Relaxed structures: P31c Si3N4(10-10) on P42/nmc Zn3P2(100)

2 cells of Si3N4(10-10) on 1 of Zn3P2(100), with [1-210] along [010]; the film is strained by +3.2% and +0.7% in the plane and −1.2% along its normal. The learned potential PET-MAD placed the film on the substrate, for up to three pairs of terminations. DFT then relaxed up to 6 Å on each side of the interface, with the rest of the substrate held and the rest of the film rigid, and the same atoms of each slab alone.

The interface (96 N, 48 P, 72 Si and 72 Zn atoms), relaxed in r2SCAN+rVV10:
288
Lattice="7.9961 0 0 0 11.3062 0 0 0 57.6" pbc="T T F"
P 1.839 5.68 7.194
P 6.174 5.688 7.2
P 2.176 11.277 7.295
P 5.828 11.275 7.295
Zn 0.004 4.202 7.354
Zn 4.002 1.472 7.58
Zn 4.003 6.363 7.593
Zn 4 9.873 7.571
Zn 0.003 10.644 7.621
Zn 0.013 6.938 7.862
P 0.004 2.759 9.179
Zn 2.233 4.597 9.227
Zn 5.778 4.595 9.227
Zn 1.818 1.324 9.334
Zn 6.189 1.324 9.334
P 4.003 2.999 9.288
P 4.011 8.226 9.251
P 0.014 8.713 9.319
Zn 2.134 9.66 9.444
Zn 5.886 9.661 9.432
Zn 4.002 6.705 11.077
Zn 0.003 7.058 11.099
Zn 4.005 1.707 11.244
Zn 0.009 3.899 11.234
P 2.069 0.017 11.294
P 5.94 0.014 11.292
P 1.908 5.642 11.353
P 6.093 5.642 11.353
Zn 0.008 10.118 11.547
Zn 4.006 10.014 11.617
Zn 1.738 1.206 13.298
Zn 6.259 1.206 13.298
P 0 2.788 13.298
P 3.998 2.774 13.298
Zn 2.259 4.346 13.298
Zn 5.737 4.346 13.298
Zn 1.973 7.309 13.298
Zn 6.023 7.309 13.298
P 3.998 8.427 13.298
P 0 8.518 13.298
Zn 3.998 9.999 15.037
Zn 0 10.1 15.035
P 2.03 0 15.327
P 5.967 0 15.327
Zn 3.998 1.656 15.323
Zn 0 3.997 15.271
P 1.969 5.653 15.266
P 6.028 5.653 15.266
Zn 3.998 6.86 15.558
Zn 0 6.96 15.556
Zn 1.739 1.307 17.296
Zn 6.257 1.307 17.296
P 0 2.879 17.296
P 3.998 2.865 17.296
Zn 2.261 4.447 17.296
Zn 5.736 4.447 17.296
P 3.998 8.441 17.296
P 0 8.532 17.296
Zn 2.025 9.65 17.296
Zn 5.971 9.65 17.296
Zn 3.998 6.86 19.033
Zn 0 6.96 19.035
P 2.03 0 19.264
P 5.967 0 19.264
Zn 3.998 1.656 19.269
Zn 0 3.997 19.32
P 1.969 5.653 19.325
P 6.028 5.653 19.325
Zn 3.998 9.999 19.554
Zn 0 10.1 19.556
Zn 1.738 1.206 21.294
Zn 6.259 1.206 21.294
P 0 2.788 21.294
P 3.998 2.774 21.294
Zn 2.259 4.346 21.294
Zn 5.737 4.346 21.294
Zn 1.973 7.309 21.294
Zn 6.023 7.309 21.294
P 3.998 8.427 21.294
P 0 8.518 21.294
Zn 3.998 9.999 23.033
Zn 0 10.1 23.031
P 2.03 0 23.323
P 5.967 0 23.323
Zn 3.998 1.656 23.319
Zn 0 3.997 23.267
P 1.969 5.653 23.262
P 6.028 5.653 23.262
Zn 3.998 6.86 23.554
Zn 0 6.96 23.553
Zn 2.262 4.34 25.179
Zn 5.758 4.319 25.18
P 3.978 8.471 25.235
P 0.045 8.607 25.217
Zn 1.679 1.209 25.318
Zn 6.363 1.228 25.286
P 4.003 2.79 25.333
P 0.022 2.904 25.449
Zn 5.972 9.568 25.427
Zn 2.056 9.713 25.492
Zn 7.914 6.91 26.699
P 1.938 5.747 27.088
P 5.992 5.68 27.132
Zn 4.019 7.129 27.101
Zn 4.12 1.468 27.233
P 6.075 11.16 27.253
P 2.078 11.279 27.386
Zn 0.026 4.182 27.454
Zn 0.087 10.455 28.539
Zn 4.272 10.632 28.844
Zn 1.718 1.796 28.853
Zn 2.682 4.569 28.878
Zn 1.867 7.427 28.94
Zn 6.442 1.256 29.033
Zn 6.113 7.258 28.992
Zn 5.877 4.452 29.137
P 4.158 2.894 29.173
P 3.997 8.415 29.218
P 7.801 2.921 29.711
P 7.937 8.412 29.718
N 2.741 5.968 30.334
N 2.594 0.766 30.361
N 5.262 0.305 30.502
N 5.435 5.894 30.531
N 7.963 11.221 30.537
N 0.038 5.512 30.594
Si 4.05 1.445 30.894
Si 4.098 6.873 30.865
Si 1.422 0.074 31.221
Si 1.466 5.608 31.275
Si 6.59 11.305 31.526
Si 6.717 5.679 31.598
Si 7.592 2.837 32.072
Si 7.626 8.478 32.052
N 3.93 7.432 32.536
N 6.654 9.877 32.526
N 6.678 1.433 32.569
N 3.92 1.881 32.586
N 6.654 4.227 32.569
N 6.727 7.1 32.629
N 1.655 0.131 32.883
N 1.681 5.788 32.924
N 1.161 2.961 32.972
N 1.188 8.611 32.968
Si 2.343 1.686 33.315
Si 2.364 7.337 33.319
Si 5.32 1.632 33.637
Si 5.325 7.272 33.633
Si 1.287 4.45 33.928
Si 1.287 10.1 33.91
Si 6.279 4.432 34.241
Si 6.276 10.082 34.214
N 5.11 0.076 34.468
N 5.119 5.729 34.49
N 5.61 2.91 34.797
N 5.59 8.57 34.786
N 7.881 4.707 34.898
N 7.877 10.349 34.884
N 2.734 1.451 34.985
N 2.603 4.264 35.048
N 2.758 7.116 34.985
N 2.6 9.922 35.039
Si 3.618 5.64 35.386
Si 3.615 11.293 35.383
Si 2.569 2.817 36.014
Si 2.571 8.477 36.013
Si 5.584 2.792 36.535
Si 5.584 8.445 36.535
Si 0.135 4.423 36.577
Si 0.135 10.076 36.577
N 0.984 2.887 36.783
N 0.984 8.54 36.783
N 6.447 1.4 37.11
N 3.927 2.792 37.092
N 6.447 4.226 37.072
N 3.926 5.624 37.095
N 6.447 7.053 37.11
N 3.927 8.445 37.092
N 6.447 9.879 37.072
N 3.926 11.277 37.095
N 0.986 0.062 37.398
N 0.986 5.715 37.398
Si 0.136 1.595 37.608
Si 5.585 5.619 37.648
Si 0.136 7.248 37.608
Si 5.585 11.272 37.648
Si 2.562 5.626 38.194
Si 2.562 11.279 38.194
Si 3.601 2.794 38.795
Si 3.601 8.447 38.795
N 2.61 1.419 39.171
N 2.691 4.228 39.198
N 2.61 7.072 39.171
N 2.691 9.881 39.198
N 7.904 1.933 39.293
N 7.904 7.586 39.293
N 5.647 0.094 39.381
N 5.647 5.747 39.381
N 5.109 2.903 39.69
N 5.109 8.556 39.69
Si 6.299 1.628 39.929
Si 6.299 7.281 39.929
Si 1.296 1.632 40.307
Si 1.296 7.285 40.307
Si 5.296 4.458 40.501
Si 5.296 10.112 40.501
Si 2.3 4.455 40.881
Si 2.3 10.108 40.881
N 1.109 0.076 41.12
N 1.109 5.729 41.12
N 1.653 2.918 41.426
N 1.653 8.571 41.426
N 3.907 4.759 41.514
N 3.907 10.412 41.514
N 6.691 1.403 41.613
N 6.606 4.247 41.641
N 6.691 7.056 41.613
N 6.606 9.901 41.641
Si 7.598 5.622 42.016
Si 7.598 11.275 42.016
Si 6.561 2.8 42.618
Si 6.561 8.453 42.618
Si 1.586 2.792 43.159
Si 4.133 4.423 43.201
Si 1.586 8.445 43.159
Si 4.133 10.076 43.201
N 4.982 2.887 43.407
N 4.982 8.54 43.407
N 2.449 1.4 43.734
N 7.925 2.792 43.717
N 2.449 4.226 43.697
N 7.924 5.624 43.72
N 2.449 7.053 43.734
N 7.925 8.445 43.717
N 2.449 9.879 43.697
N 7.924 11.277 43.72
N 4.984 0.062 44.023
N 4.984 5.715 44.023
Si 4.134 1.595 44.232
Si 4.134 7.248 44.232
Si 1.587 5.619 44.273
Si 1.587 11.272 44.273
Si 6.56 5.626 44.818
Si 6.56 11.279 44.818
Si 7.599 2.8 45.406
Si 7.599 8.453 45.406
N 6.604 1.431 45.786
N 6.711 4.246 45.828
N 6.604 7.084 45.786
N 6.711 9.899 45.828
N 3.894 1.91 45.919
N 3.894 7.563 45.919
N 1.637 0.074 46.016
N 1.637 5.727 46.016
N 1.106 2.901 46.292
N 1.106 8.554 46.292
Si 2.267 1.634 46.537
Si 2.267 7.287 46.537
Si 5.31 1.681 46.919
Si 5.31 7.334 46.919
Si 1.304 4.417 47.159
Si 1.304 10.07 47.159
Si 6.356 4.449 47.514
Si 6.356 10.102 47.514
N 5.159 0.095 47.749
N 5.159 5.748 47.749
N 5.678 2.934 48.025
N 5.678 8.588 48.025
N 2.653 1.347 48.199
N 2.72 4.159 48.185
N 7.932 4.69 48.197
Si 3.555 5.586 48.225
N 2.653 7 48.199
N 2.72 9.812 48.185
N 7.932 10.343 48.197
Si 3.555 11.239 48.225
Si 2.628 2.696 49.388
Si 2.628 8.349 49.388
Si 5.385 3.025 49.774
Si 7.962 3.864 49.751
Si 5.385 8.678 49.774
Si 7.962 9.517 49.751
N 1.156 2.855 50.094
N 1.156 8.508 50.094
N 3.976 2.496 50.318
N 3.976 8.149 50.318
N 6.487 3.997 50.454
N 6.487 9.65 50.454

The strained slab of P31c Si3N4(10-10) alone (96 N and 72 Si atoms), relaxed in r2SCAN+rVV10:
168
Lattice="7.9961 0 0 0 11.3062 0 0 0 33.6" pbc="T T F"
N 2.545 6.101 6.717
N 2.499 1.241 6.783
N 5.403 5.809 6.915
N 7.98 11.04 6.884
N 5.145 0.064 7.151
N 0.037 4.471 7.371
Si 4.008 6.436 7.417
Si 1.378 0.282 7.452
Si 3.963 1.081 7.506
Si 1.47 5.314 7.623
Si 6.647 0.009 7.831
Si 6.616 5.447 7.952
Si 7.616 3.08 8.627
N 6.767 1.554 8.868
N 3.924 7.346 8.93
N 3.941 1.929 9.035
N 6.768 7.012 8.994
Si 7.583 8.472 8.953
N 6.697 9.895 9.011
N 6.42 4.219 9.136
N 1.69 0.164 9.198
N 1.617 5.759 9.281
N 1.208 8.605 9.433
N 1.164 3 9.492
Si 2.346 1.702 9.722
Si 2.353 7.271 9.706
Si 5.393 1.701 9.994
Si 5.32 7.256 10.039
Si 1.336 10.202 10.297
Si 1.297 4.489 10.399
Si 6.29 10.152 10.672
Si 6.242 4.474 10.779
N 5.156 0.146 10.888
N 5.119 5.791 10.989
N 5.631 8.581 11.188
N 5.627 2.918 11.255
N 7.88 4.767 11.347
N 7.919 10.388 11.314
N 2.725 1.465 11.41
N 2.736 7.13 11.39
N 2.639 9.959 11.44
N 2.615 4.304 11.499
Si 3.648 0.038 11.8
Si 3.61 5.681 11.84
Si 2.584 2.83 12.44
Si 2.583 8.511 12.419
Si 5.6 2.809 12.966
Si 0.151 4.44 13.007
Si 5.6 8.463 12.966
Si 0.151 10.094 13.007
N 0.999 2.905 13.214
N 0.999 8.558 13.214
N 6.463 1.418 13.54
N 3.943 2.809 13.523
N 6.462 4.243 13.503
N 3.942 5.641 13.526
N 6.463 7.071 13.54
N 3.943 8.462 13.523
N 6.462 9.896 13.503
N 3.942 11.294 13.526
N 1.002 0.079 13.829
N 1.002 5.732 13.829
Si 0.152 1.612 14.038
Si 0.152 7.265 14.038
Si 5.601 5.636 14.079
Si 5.601 11.289 14.079
Si 2.578 5.643 14.624
Si 2.578 11.296 14.624
Si 3.617 2.812 15.226
Si 3.617 8.465 15.226
N 2.625 1.437 15.602
N 2.707 4.245 15.628
N 2.625 7.09 15.602
N 2.707 9.898 15.628
N 7.92 1.95 15.724
N 7.92 7.603 15.724
N 5.663 0.111 15.812
N 5.663 5.764 15.812
N 5.125 2.92 16.12
N 5.125 8.574 16.12
Si 6.315 1.645 16.359
Si 6.315 7.298 16.359
Si 1.312 1.649 16.738
Si 1.312 7.302 16.738
Si 5.311 4.476 16.932
Si 5.311 10.129 16.932
Si 2.316 4.473 17.312
Si 2.316 10.126 17.312
N 1.125 0.093 17.551
N 1.125 5.746 17.551
N 1.668 2.936 17.857
N 3.923 4.777 17.945
N 1.668 8.589 17.857
N 3.923 10.43 17.945
N 6.706 1.421 18.044
N 6.706 7.074 18.044
N 6.622 4.265 18.072
N 6.622 9.918 18.072
Si 7.614 5.639 18.446
Si 7.614 11.293 18.446
Si 6.577 2.818 19.049
Si 6.577 8.471 19.049
Si 1.602 2.809 19.59
Si 4.149 4.44 19.632
Si 1.602 8.463 19.59
Si 4.149 10.094 19.632
N 4.997 2.905 19.838
N 4.997 8.558 19.838
N 7.941 2.809 20.147
N 2.464 4.243 20.127
N 7.941 8.462 20.147
N 2.464 9.896 20.127
N 2.465 1.418 20.165
N 7.94 5.641 20.15
N 2.465 7.071 20.165
N 7.94 11.294 20.15
N 5 0.079 20.453
N 5 5.732 20.453
Si 4.149 1.612 20.663
Si 1.602 5.636 20.703
Si 4.149 7.265 20.663
Si 1.602 11.289 20.703
Si 6.576 5.643 21.249
Si 6.576 11.296 21.249
Si 7.615 2.818 21.837
Si 7.615 8.471 21.837
N 6.62 1.448 22.217
N 6.62 7.101 22.217
N 6.727 4.263 22.258
N 6.727 9.917 22.258
N 1.653 0.091 22.446
N 3.91 1.928 22.35
N 1.653 5.744 22.446
N 3.91 7.581 22.35
N 1.121 2.918 22.722
N 1.121 8.572 22.722
Si 2.283 1.652 22.968
Si 2.283 7.305 22.968
Si 5.325 1.698 23.35
Si 5.325 7.351 23.35
Si 1.32 4.435 23.59
Si 1.32 10.088 23.59
Si 6.371 4.466 23.945
Si 6.371 10.12 23.945
N 5.175 0.112 24.18
N 5.175 5.766 24.18
N 5.694 2.952 24.456
N 5.694 8.605 24.456
N 2.668 1.364 24.629
N 2.735 4.176 24.616
N 7.948 4.707 24.627
N 2.668 7.018 24.629
N 2.735 9.83 24.616
N 7.948 10.36 24.627
Si 3.57 5.603 24.655
Si 3.57 11.256 24.655
Si 2.644 2.714 25.819
Si 2.644 8.367 25.819
Si 5.4 3.043 26.205
Si 7.978 3.882 26.182
Si 5.4 8.696 26.205
Si 7.978 9.535 26.182
N 1.171 2.873 26.524
N 1.171 8.526 26.524
N 3.991 2.513 26.749
N 3.991 8.166 26.749
N 6.503 4.015 26.885
N 6.503 9.668 26.885
